Relaxed structures from a DFT study of S on As's site at the As core of the Lomer edge dislocation in GaAs (F-43m)

They can include metastable forms and reference structures, such as a clean host or a free molecule. Learned potentials proposed many of the starting structures, and made any amorphous part.

The defect in the dipole's cell (As279Ga280S, charge +1), relaxed in r2SCAN:
560
Lattice="19.9079 -20.1493 -2.0116 19.9108 20.1493 1.9971 0 0 16.0337" pbc="T T T"
Ga 20.04 -17.94 -0.015
As 18.099 -16.533 -0.032
As 22.105 -16.529 -0.006
Ga 24.438 -12.273 -0.006
Ga 20.443 -12.243 -0.006
Ga 16.548 -12.14 -0.005
Ga 12.633 -11.979 -0.005
As 26.515 -10.88 -0.009
As 18.533 -10.753 -0.007
As 22.456 -10.81 -0.009
As 10.617 -10.675 -0.005
As 14.64 -10.68 -0.005
Ga 8.634 -6.674 -0.003
Ga 12.599 -6.674 -0.005
Ga 16.497 -6.564 -0.006
Ga 20.365 -6.475 -0.008
Ga 24.371 -6.47 -0.01
Ga 28.453 -6.386 -0.011
Ga 32.553 -6.401 -0.012
As 10.615 -5.361 -0.004
As 6.728 -5.221 -0.003
As 14.504 -5.225 -0.005
As 18.354 -5.038 -0.007
As 22.315 -5.027 -0.008
As 26.349 -4.977 -0.01
As 34.666 -5.004 -0.012
As 30.508 -4.864 -0.011
Ga 9.406 -1.239 -0.004
Ga 11.839 -1.24 -0.004
Ga 36.823 -1.03 -0.014
Ga 5.577 -0.82 -0.001
Ga 15.681 -0.823 -0.006
Ga 1.573 -0.657 -0.001
Ga 19.692 -0.743 -0.007
Ga 23.724 -0.699 -0.009
Ga 27.81 -0.622 -0.01
Ga 33.147 -0.65 -0.013
As 19.573 -19.394 1.956
Ga 18.308 -15.108 1.989
Ga 22.277 -15.12 2.011
As 20.335 -13.673 1.995
As 24.361 -13.727 1.998
As 16.488 -13.534 1.989
Ga 18.53 -9.359 1.998
Ga 22.452 -9.365 1.997
Ga 26.496 -9.393 1.996
Ga 10.617 -9.331 2
Ga 14.628 -9.333 1.999
As 8.607 -8.016 2.001
As 12.625 -8.017 1.999
As 16.578 -7.934 1.998
As 20.469 -7.899 1.997
As 24.461 -7.929 1.995
As 28.507 -7.879 1.995
Ga 10.616 -4.03 2.001
Ga 6.846 -3.862 2.001
Ga 14.388 -3.864 2
Ga 18.16 -3.626 1.997
Ga 22.126 -3.596 1.996
Ga 34.749 -3.587 2.016
Ga 26.209 -3.523 1.994
Ga 30.487 -3.376 1.996
As 8.792 -2.509 2
As 12.441 -2.515 2.001
As 5.125 -2.206 2.001
As 16.111 -2.215 1.998
As 20.047 -2.148 1.997
As 24.054 -2.118 1.995
As 28.211 -2.025 1.995
As 32.793 -2.04 2.003
Ga 8.204 1.912 2.004
Ga 13.058 1.907 1.999
Ga 4.094 2.109 2.014
Ga 17.183 2.097 1.997
Ga 21.193 2.146 1.996
Ga 25.13 2.207 1.996
Ga 35.942 2.197 2.012
Ga 28.792 2.686 1.996
Ga 32.264 2.677 1.997
As 10.624 3.108 2.001
As 6.265 3.475 2.004
As 14.997 3.467 1.999
As 19.1 3.584 1.997
As 23.069 3.637 1.996
As 26.77 3.935 1.995
As 34.295 3.922 1.987
As 30.533 4.276 1.992
Ga 8.601 7.718 2.002
Ga 12.634 7.715 2
Ga 16.712 7.864 1.998
Ga 20.706 7.899 1.997
Ga 24.598 8.009 1.995
Ga 28.511 8.173 1.993
As 10.616 9.239 2.001
As 14.63 9.263 1.999
As 18.69 9.336 1.998
As 22.611 9.398 1.995
As 26.503 9.474 1.994
Ga 24.644 13.594 1.995
Ga 16.752 13.666 1.999
Ga 20.781 13.67 1.997
As 18.818 15.11 1.998
As 22.782 15.124 1.996
As 36.931 -2.211 2.073
Ga 19.958 -17.993 3.989
As 22.054 -16.561 3.999
As 18.076 -16.513 3.999
Ga 24.436 -12.277 4.003
Ga 16.551 -12.151 3.997
Ga 20.441 -12.247 4.001
Ga 12.633 -11.98 4.002
As 26.513 -10.882 4
As 18.532 -10.756 4.001
As 22.454 -10.813 3.999
As 10.618 -10.675 4.003
As 14.644 -10.686 3.999
Ga 8.634 -6.675 4.005
Ga 12.6 -6.676 4.004
Ga 16.497 -6.565 4.003
Ga 20.365 -6.476 4.001
Ga 24.372 -6.47 3.999
Ga 28.456 -6.384 4
Ga 32.558 -6.4 4.006
As 10.617 -5.363 4.005
As 6.729 -5.221 4.005
As 14.504 -5.225 4.004
As 18.354 -5.038 4.001
As 22.315 -5.028 4
As 26.35 -4.977 3.999
As 34.671 -5.007 4.022
As 30.512 -4.863 4.002
Ga 9.405 -1.238 4.005
Ga 11.838 -1.239 4.004
Ga 5.567 -0.818 4.008
Ga 15.681 -0.823 4.002
Ga 1.557 -0.733 4.014
Ga 19.692 -0.743 4.001
Ga 23.726 -0.698 4
Ga 37.32 -0.674 4.005
Ga 27.813 -0.62 4
Ga 33.212 -0.628 4.001
As 7.76 0.532 4.006
As 13.485 0.528 4.003
As 3.691 0.701 4.009
As 17.557 0.695 4.001
As 21.586 0.745 4
As 25.621 0.817 4
As 35.419 0.817 4.002
As 29.279 1.343 3.998
As 31.765 1.344 4
Ga 10.622 4.633 4.006
Ga 6.414 4.915 4.011
Ga 14.835 4.909 4.003
Ga 18.887 5.007 4.001
Ga 22.853 5.054 4.001
Ga 26.68 5.308 3.999
Ga 34.377 5.301 3.993
Ga 30.528 5.578 3.997
As 8.588 6.215 4.007
As 12.655 6.212 4.004
As 16.798 6.412 4.003
As 20.815 6.477 4.001
As 24.665 6.633 3.999
As 28.518 6.838 3.997
As 32.541 6.832 3.994
Ga 10.608 10.739 4.006
Ga 14.637 10.749 4.005
Ga 18.691 10.78 4.002
Ga 22.615 10.79 4
Ga 26.514 10.821 3.999
As 16.676 12.215 4.005
As 24.562 12.224 3.998
As 12.62 12.263 4.008
As 20.672 12.252 4.002
Ga 19.022 16.539 3.99
Ga 22.968 16.56 3.982
As 21.068 18.055 3.979
As 19.564 -19.397 6.005
Ga 18.297 -15.093 6.005
Ga 22.262 -15.137 6.004
As 20.331 -13.672 6.005
As 24.35 -13.736 6.003
As 16.478 -13.523 6.007
Ga 18.529 -9.362 6.006
Ga 22.452 -9.366 6.004
Ga 26.498 -9.393 6.003
Ga 10.618 -9.333 6.008
Ga 14.631 -9.341 6.006
As 8.609 -8.017 6.009
As 12.629 -8.022 6.007
As 16.578 -7.936 6.007
As 20.469 -7.901 6.005
As 24.461 -7.93 6.003
As 28.508 -7.878 6.003
Ga 10.619 -4.03 6.009
Ga 6.851 -3.862 6.01
Ga 14.389 -3.864 6.008
Ga 18.161 -3.626 6.005
Ga 22.128 -3.596 6.004
Ga 26.214 -3.521 6.002
Ga 34.825 -3.517 6.003
Ga 30.509 -3.365 6.002
As 8.796 -2.51 6.009
As 12.443 -2.514 6.009
As 5.129 -2.209 6.011
As 16.112 -2.214 6.006
As 20.049 -2.148 6.005
As 24.056 -2.118 6.004
As 37 -2.114 5.998
As 28.217 -2.024 6.003
As 32.821 -2.027 6.004
Ga 8.194 1.912 6.011
Ga 13.056 1.908 6.007
Ga 4.066 2.104 6.014
Ga 17.183 2.097 6.005
Ga 21.193 2.146 6.005
Ga 25.128 2.207 6.005
Ga 35.925 2.211 6.005
Ga 28.791 2.683 6.003
Ga 32.258 2.683 6.004
As 10.621 3.107 6.009
As 6.249 3.469 6.011
As 14.996 3.467 6.007
As 19.099 3.584 6.006
As 23.068 3.638 6.005
As 26.769 3.934 6.003
As 34.281 3.932 6
As 30.525 4.279 6.002
Ga 8.601 7.718 6.011
Ga 12.634 7.715 6.009
Ga 16.713 7.864 6.007
Ga 20.706 7.9 6.005
Ga 24.598 8.01 6.004
Ga 28.511 8.173 6.002
As 10.616 9.239 6.011
As 14.631 9.263 6.009
As 18.691 9.338 6.007
As 22.611 9.399 6.004
As 26.503 9.474 6.002
Ga 24.638 13.602 5.995
Ga 16.766 13.676 6.007
Ga 20.781 13.678 6.004
As 18.828 15.126 6.006
As 22.779 15.139 5.99
Ga 19.958 -17.993 8.022
As 22.053 -16.562 8.009
As 18.077 -16.513 8.011
Ga 24.436 -12.278 8.004
Ga 16.55 -12.151 8.016
Ga 20.441 -12.247 8.008
Ga 12.633 -11.98 8.013
As 26.513 -10.883 8.005
As 18.532 -10.756 8.011
As 22.454 -10.813 8.008
As 10.617 -10.674 8.014
As 14.643 -10.686 8.014
Ga 8.636 -6.675 8.013
Ga 12.601 -6.677 8.01
Ga 16.498 -6.565 8.01
Ga 20.366 -6.476 8.008
Ga 24.374 -6.469 8.006
Ga 28.462 -6.381 8.006
Ga 32.576 -6.379 8.005
As 10.619 -5.363 8.012
As 6.731 -5.222 8.013
As 14.505 -5.225 8.011
As 18.355 -5.038 8.009
As 22.317 -5.028 8.008
As 26.353 -4.976 8.006
As 34.695 -4.975 8.004
As 30.52 -4.857 8.005
Ga 9.405 -1.238 8.012
Ga 11.839 -1.239 8.013
Ga 5.565 -0.818 8.015
Ga 15.682 -0.823 8.01
Ga 1.553 -0.731 8.016
Ga 19.692 -0.743 8.009
Ga 23.726 -0.698 8.008
Ga 37.333 -0.691 8.003
Ga 27.814 -0.62 8.006
Ga 33.229 -0.619 8.005
As 7.758 0.531 8.014
As 13.486 0.528 8.011
As 3.688 0.699 8.016
As 17.557 0.695 8.009
As 21.586 0.745 8.009
As 25.621 0.817 8.008
As 35.432 0.815 8.003
As 29.279 1.343 8.006
As 31.766 1.344 8.005
Ga 10.62 4.632 8.013
Ga 6.407 4.912 8.014
Ga 14.835 4.908 8.011
Ga 18.887 5.008 8.01
Ga 22.852 5.054 8.009
Ga 26.679 5.308 8.007
Ga 34.372 5.307 8.004
Ga 30.524 5.58 8.006
As 8.584 6.212 8.013
As 12.654 6.212 8.012
As 16.798 6.412 8.011
As 20.815 6.478 8.01
As 24.665 6.633 8.008
As 28.515 6.841 8.007
As 32.536 6.837 8.005
Ga 10.61 10.74 8.016
Ga 14.643 10.753 8.012
Ga 18.693 10.783 8.011
Ga 22.615 10.794 8.007
Ga 26.513 10.824 8.004
As 16.681 12.22 8.013
As 24.561 12.23 8.001
As 12.624 12.264 8.02
As 20.674 12.256 8.009
Ga 22.99 16.533 8.008
Ga 19.022 16.559 8.011
As 21.1 18.011 8.01
Ga 18.308 -15.108 10.021
Ga 22.276 -15.12 9.997
As 20.334 -13.673 10.014
As 24.361 -13.728 10.008
As 16.487 -13.534 10.024
Ga 18.53 -9.359 10.014
Ga 22.453 -9.365 10.01
Ga 26.497 -9.393 10.008
Ga 10.617 -9.331 10.017
Ga 14.628 -9.334 10.015
As 8.607 -8.015 10.018
As 12.625 -8.017 10.016
As 16.578 -7.934 10.015
As 20.47 -7.899 10.013
As 24.462 -7.929 10.01
As 28.508 -7.879 10.008
Ga 10.619 -4.031 10.016
Ga 6.851 -3.862 10.017
Ga 14.389 -3.864 10.016
Ga 18.161 -3.626 10.013
Ga 22.128 -3.596 10.012
Ga 26.214 -3.521 10.01
Ga 34.825 -3.518 10.006
Ga 30.509 -3.365 10.008
As 8.796 -2.511 10.016
As 12.443 -2.514 10.017
As 5.129 -2.209 10.02
As 16.112 -2.215 10.014
As 20.049 -2.148 10.013
As 24.056 -2.118 10.012
As 37 -2.114 10.008
As 28.217 -2.024 10.01
As 32.821 -2.027 10.005
Ga 8.194 1.912 10.018
Ga 13.056 1.908 10.015
Ga 4.066 2.104 10.018
Ga 17.183 2.097 10.013
Ga 21.193 2.146 10.013
Ga 25.128 2.207 10.012
Ga 35.925 2.211 10
Ga 28.791 2.683 10.01
Ga 32.258 2.683 10.006
As 10.621 3.106 10.017
As 6.248 3.469 10.018
As 14.996 3.467 10.015
As 19.1 3.584 10.014
As 23.068 3.638 10.013
As 26.769 3.934 10.011
As 34.281 3.932 10.009
As 30.525 4.278 10.01
Ga 8.6 7.716 10.016
Ga 12.635 7.715 10.016
Ga 16.714 7.865 10.015
Ga 20.707 7.902 10.014
Ga 24.598 8.012 10.012
Ga 28.508 8.177 10.011
As 10.615 9.236 10.017
As 14.633 9.264 10.016
As 18.692 9.339 10.015
As 22.612 9.401 10.012
As 26.5 9.48 10.012
Ga 24.647 13.59 10.012
Ga 16.768 13.682 10.016
Ga 20.78 13.679 10.014
As 18.828 15.127 10.014
As 22.79 15.121 10.013
As 19.573 -19.393 10.055
Ga 20.04 -17.94 12.026
As 18.099 -16.533 12.042
As 22.105 -16.529 12.015
Ga 24.438 -12.273 12.012
Ga 20.443 -12.243 12.015
Ga 16.548 -12.14 12.017
Ga 12.633 -11.979 12.02
As 26.516 -10.88 12.013
As 18.533 -10.753 12.018
As 22.456 -10.81 12.015
As 10.617 -10.674 12.021
As 14.64 -10.68 12.019
Ga 8.634 -6.674 12.022
Ga 12.599 -6.675 12.02
Ga 16.498 -6.564 12.019
Ga 20.366 -6.475 12.017
Ga 24.372 -6.469 12.015
Ga 28.456 -6.385 12.012
Ga 32.557 -6.4 12.004
As 10.616 -5.361 12.021
As 6.729 -5.22 12.022
As 14.504 -5.225 12.02
As 18.354 -5.038 12.018
As 22.316 -5.028 12.016
As 26.35 -4.977 12.014
As 34.671 -5.007 11.987
As 30.512 -4.863 12.009
Ga 9.405 -1.239 12.02
Ga 11.838 -1.24 12.021
Ga 5.567 -0.818 12.023
Ga 15.681 -0.823 12.018
Ga 1.557 -0.733 12.019
Ga 19.692 -0.743 12.017
Ga 23.726 -0.699 12.016
Ga 37.32 -0.674 12.001
Ga 27.813 -0.621 12.013
Ga 33.212 -0.628 12.008
As 7.759 0.532 12.023
As 13.486 0.528 12.019
As 3.69 0.701 12.024
As 17.557 0.694 12.018
As 21.586 0.745 12.017
As 25.621 0.817 12.016
As 35.419 0.817 12.004
As 29.278 1.343 12.014
As 31.765 1.344 12.01
Ga 10.622 4.632 12.02
Ga 6.413 4.915 12.018
Ga 14.835 4.908 12.019
Ga 18.888 5.008 12.018
Ga 22.853 5.054 12.017
Ga 26.68 5.309 12.014
Ga 34.377 5.301 12.016
Ga 30.527 5.579 12.014
As 8.588 6.214 12.02
As 12.655 6.212 12.02
As 16.798 6.412 12.019
As 20.816 6.478 12.017
As 24.665 6.634 12.015
As 28.517 6.839 12.015
As 32.541 6.833 12.015
Ga 10.61 10.74 12.017
Ga 14.643 10.753 12.02
Ga 18.693 10.783 12.019
Ga 22.615 10.794 12.017
Ga 26.512 10.825 12.019
As 16.681 12.22 12.018
As 24.56 12.23 12.022
As 12.623 12.263 12.013
As 20.674 12.256 12.018
Ga 22.99 16.533 12.019
Ga 19.022 16.559 12.018
As 21.1 18.011 12.017
As 36.931 -2.211 13.933
S 19.748 -19.235 14.022
Ga 18.297 -15.08 14.022
Ga 22.285 -15.106 14.021
As 20.336 -13.667 14.021
As 24.367 -13.721 14.02
As 16.477 -13.516 14.023
Ga 18.53 -9.359 14.023
Ga 22.453 -9.364 14.02
Ga 26.497 -9.393 14.019
Ga 10.617 -9.331 14.025
Ga 14.628 -9.333 14.024
As 8.607 -8.016 14.026
As 12.625 -8.017 14.024
As 16.578 -7.933 14.023
As 20.47 -7.899 14.021
As 24.462 -7.929 14.019
As 28.507 -7.879 14.018
Ga 10.615 -4.029 14.025
Ga 6.846 -3.862 14.026
Ga 14.388 -3.864 14.024
Ga 18.16 -3.625 14.022
Ga 22.126 -3.596 14.02
Ga 34.749 -3.588 13.993
Ga 26.209 -3.523 14.019
Ga 30.487 -3.377 14.015
As 8.791 -2.509 14.025
As 12.441 -2.514 14.026
As 5.125 -2.206 14.029
As 16.111 -2.214 14.023
As 20.047 -2.148 14.022
As 24.054 -2.118 14.02
As 28.211 -2.025 14.018
As 32.792 -2.041 14.006
Ga 8.204 1.912 14.025
Ga 13.058 1.907 14.023
Ga 4.094 2.109 14.019
Ga 17.183 2.097 14.022
Ga 21.193 2.146 14.021
Ga 25.13 2.207 14.02
Ga 35.942 2.197 13.994
Ga 28.792 2.686 14.016
Ga 32.264 2.678 14.012
As 10.624 3.107 14.025
As 6.264 3.475 14.025
As 14.997 3.467 14.024
As 19.1 3.584 14.022
As 23.069 3.637 14.021
As 26.77 3.935 14.018
As 34.295 3.922 14.021
As 30.532 4.276 14.018
Ga 8.602 7.718 14.024
Ga 12.634 7.715 14.024
Ga 16.713 7.864 14.023
Ga 20.706 7.9 14.022
Ga 24.598 8.01 14.02
Ga 28.511 8.173 14.019
As 10.617 9.239 14.023
As 14.631 9.263 14.023
As 18.691 9.337 14.022
As 22.611 9.399 14.02
As 26.503 9.474 14.02
Ga 24.638 13.603 14.028
Ga 16.766 13.675 14.024
Ga 20.781 13.678 14.023
As 18.828 15.126 14.022
As 22.779 15.139 14.036
As 7.763 0.535 16.032
As 13.486 0.528 16.028
As 3.717 0.72 16.033
As 17.556 0.695 16.026
As 21.586 0.745 16.025
As 25.62 0.817 16.025
As 35.373 0.846 16.02
As 29.269 1.347 16.023
As 31.752 1.349 16.022
Ga 10.623 4.632 16.029
Ga 6.416 4.916 16.031
Ga 14.835 4.908 16.028
Ga 18.887 5.007 16.026
Ga 22.853 5.053 16.026
Ga 26.68 5.308 16.023
Ga 34.377 5.304 16.021
Ga 30.528 5.578 16.022
As 8.589 6.216 16.03
As 12.655 6.212 16.029
As 16.798 6.412 16.027
As 20.816 6.477 16.026
As 24.666 6.632 16.024
As 28.518 6.837 16.023
As 32.54 6.834 16.021
Ga 10.608 10.739 16.028
Ga 14.637 10.749 16.027
Ga 18.691 10.78 16.027
Ga 22.615 10.79 16.025
Ga 26.514 10.821 16.024
As 16.676 12.215 16.026
As 24.562 12.224 16.025
As 12.62 12.263 16.025
As 20.672 12.252 16.025
Ga 19.022 16.539 16.039
Ga 22.968 16.561 16.045
As 21.068 18.055 16.048
